Relaxed structures from a DFT study of a free-standing (100) film of 8 cation layers cut from tetragonal (P42/nmc) ZrO2; indexed on a 3.6 × 3.6 × 5.2 Å cell, with 3 HCl taken up on each face per 37 Å² cell

They can include metastable forms, forms that only their symmetry keeps from distorting, and reference structures, such as a clean host or a free molecule. Many lattices were held, and may come from another functional. Learned potentials proposed many of the starting structures, and made any amorphous part.

A film (6 Cl, 6 H, 32 O and 16 Zr atoms), relaxed in r2SCAN+rVV10:
60
Lattice="5.2038 0 0 0 7.1895 0 0 0 31.5" pbc="T T F"
H 0.263 4.61 7.019
O 4.824 5.39 7.017
H 0.261 6.17 7.018
Cl 1.903 0.072 7.112
Cl 1.893 3.52 7.116
H 4.338 5.389 7.922
Cl 4.218 1.812 8.781
O 3.654 5.388 9.338
O 1.109 5.397 9.452
Zr 2.268 3.69 9.567
Zr 2.272 7.091 9.562
O 1.581 1.792 9.87
Zr 4.893 5.391 11.004
O 3.601 0.083 11.179
O 3.596 3.513 11.19
Zr 0.017 1.797 11.319
O 0.95 3.722 11.324
O 0.962 7.058 11.345
O 1.523 1.807 12.945
O 4.179 5.396 12.975
O 4.128 1.787 13.096
Zr 2.6 3.602 13.089
Zr 2.579 7.177 13.072
O 1.647 5.38 13.284
O 1.045 0.051 14.812
Zr 0.015 5.384 14.794
Zr 5.186 1.807 14.877
O 1.053 3.545 14.884
O 3.648 3.627 14.85
O 3.664 7.149 14.852
O 4.146 1.832 16.649
O 1.554 5.437 16.617
Zr 2.624 7.176 16.625
O 1.561 1.742 16.688
Zr 2.592 3.599 16.706
O 4.163 5.353 16.65
O 0.961 3.602 18.217
O 3.683 0.004 18.405
Zr 0.028 1.804 18.43
Zr 0.006 5.379 18.412
O 3.633 3.586 18.526
O 1.084 7.174 18.556
O 1.646 1.922 20.156
O 1.657 5.259 20.177
Zr 2.59 7.183 20.182
O 4.21 1.709 20.321
O 4.214 5.469 20.312
Zr 2.918 3.59 20.496
O 1.027 -0.001 21.632
Zr 0.335 1.89 21.939
Zr 0.339 5.29 21.934
O 1.498 3.584 22.048
O 4.157 3.593 22.163
Cl 3.593 7.173 22.72
H 3.475 3.591 23.577
Cl 0.706 1.721 24.389
Cl 0.714 5.46 24.385
H 2.349 2.81 24.482
O 2.99 3.59 24.483
H 2.347 4.37 24.482

A film (6 Cl, 6 H, 32 O and 16 Zr atoms), relaxed in r2SCAN+rVV10:
60
Lattice="5.2038 0 0 0 7.1895 0 0 0 31.8" pbc="T T F"
H 0.267 1.044 6.986
O 4.829 1.824 6.985
H 0.268 2.604 6.987
Cl 1.9 3.697 7.085
Cl 1.91 7.147 7.078
H 4.344 1.825 7.891
Cl 4.225 5.422 8.748
O 3.661 1.828 9.305
O 1.116 1.819 9.421
Zr 2.278 0.124 9.529
Zr 2.274 3.524 9.534
O 1.588 5.422 9.838
Zr 4.899 1.827 10.973
O 3.604 7.136 11.149
O 3.604 3.705 11.155
O 0.965 0.157 11.311
O 0.957 3.494 11.293
Zr 0.022 5.419 11.285
O 4.184 1.824 12.943
O 1.528 5.409 12.912
Zr 2.584 0.038 13.039
Zr 2.605 3.615 13.055
O 4.133 5.427 13.062
O 1.652 1.835 13.25
O 3.668 0.067 14.817
Zr 0.02 1.832 14.759
O 3.653 3.59 14.818
O 1.057 3.67 14.848
Zr 5.19 5.41 14.845
O 1.049 7.166 14.781
Zr 2.628 0.035 16.591
O 1.56 1.779 16.583
O 4.166 1.858 16.616
O 4.151 5.39 16.615
Zr 2.594 3.621 16.668
O 1.563 5.47 16.651
O 0.968 3.613 18.191
O 3.684 0.015 18.376
Zr 0.02 1.832 18.365
Zr 0.023 5.407 18.409
O 1.086 0.033 18.517
O 3.636 3.651 18.484
Zr 2.591 0.003 20.149
O 1.677 1.932 20.139
O 1.641 5.285 20.12
O 4.242 1.775 20.25
O 4.201 5.514 20.312
Zr 2.91 3.621 20.447
O 1.013 0.004 21.606
Zr 0.341 1.897 21.869
O 1.494 3.606 22.008
Zr 0.332 5.3 21.951
O 4.141 3.611 22.126
Cl 3.562 0.197 22.673
H 3.518 3.55 23.417
Cl 0.588 5.463 24.337
Cl 0.658 1.82 24.402
O 3.207 3.411 24.426
H 2.325 2.933 24.452
H 3.914 2.848 24.815

A film (6 Cl, 6 H, 32 O and 16 Zr atoms), relaxed in r2SCAN+rVV10:
60
Lattice="5.2038 0 0 0 7.1895 0 0 0 32.2" pbc="T T F"
H 3.908 1.023 7.007
H 0.292 1.114 7.37
O 4.613 1.589 7.396
Cl 1.961 7.187 7.408
Cl 2.016 3.644 7.488
H 4.3 1.729 8.404
Cl 4.259 5.57 9.144
O 3.671 1.79 9.691
O 1.114 1.767 9.807
Zr 2.272 0.068 9.941
Zr 2.273 3.468 9.873
O 1.602 5.37 10.213
Zr 4.902 1.793 11.37
O 3.614 3.688 11.509
O 3.57 7.143 11.562
O 0.939 0.105 11.696
O 0.962 3.457 11.677
Zr 0.019 5.362 11.667
O 4.177 1.824 13.333
O 1.523 5.373 13.3
Zr 2.563 0.006 13.435
Zr 2.607 3.583 13.42
O 4.129 5.392 13.438
O 1.641 1.806 13.626
Zr 0.011 1.808 15.148
O 3.656 0.038 15.2
O 1.047 3.638 15.236
O 3.639 3.573 15.201
Zr 5.179 5.376 15.228
O 1.034 7.138 15.165
Zr 2.618 0.006 16.977
O 1.55 1.75 16.969
O 4.155 1.833 16.998
Zr 2.584 3.594 17.048
O 1.553 5.442 17.033
O 4.142 5.365 16.999
O 0.958 3.586 18.576
Zr 0.01 1.805 18.749
Zr 0.013 5.38 18.792
O 3.673 7.181 18.76
O 1.075 0.006 18.899
O 3.626 3.624 18.866
O 1.665 1.906 20.521
O 1.63 5.26 20.503
Zr 2.58 7.167 20.534
O 4.23 1.748 20.633
O 4.189 5.488 20.693
Zr 2.897 3.594 20.826
O 1.001 7.168 21.989
Zr 0.328 1.871 22.252
Zr 0.32 5.274 22.333
O 1.481 3.58 22.389
O 4.128 3.585 22.506
Cl 3.55 0.167 23.055
H 3.503 3.523 23.79
Cl 0.573 5.435 24.72
Cl 0.642 1.792 24.784
H 2.306 2.908 24.826
O 3.188 3.386 24.8
H 3.893 2.825 25.193
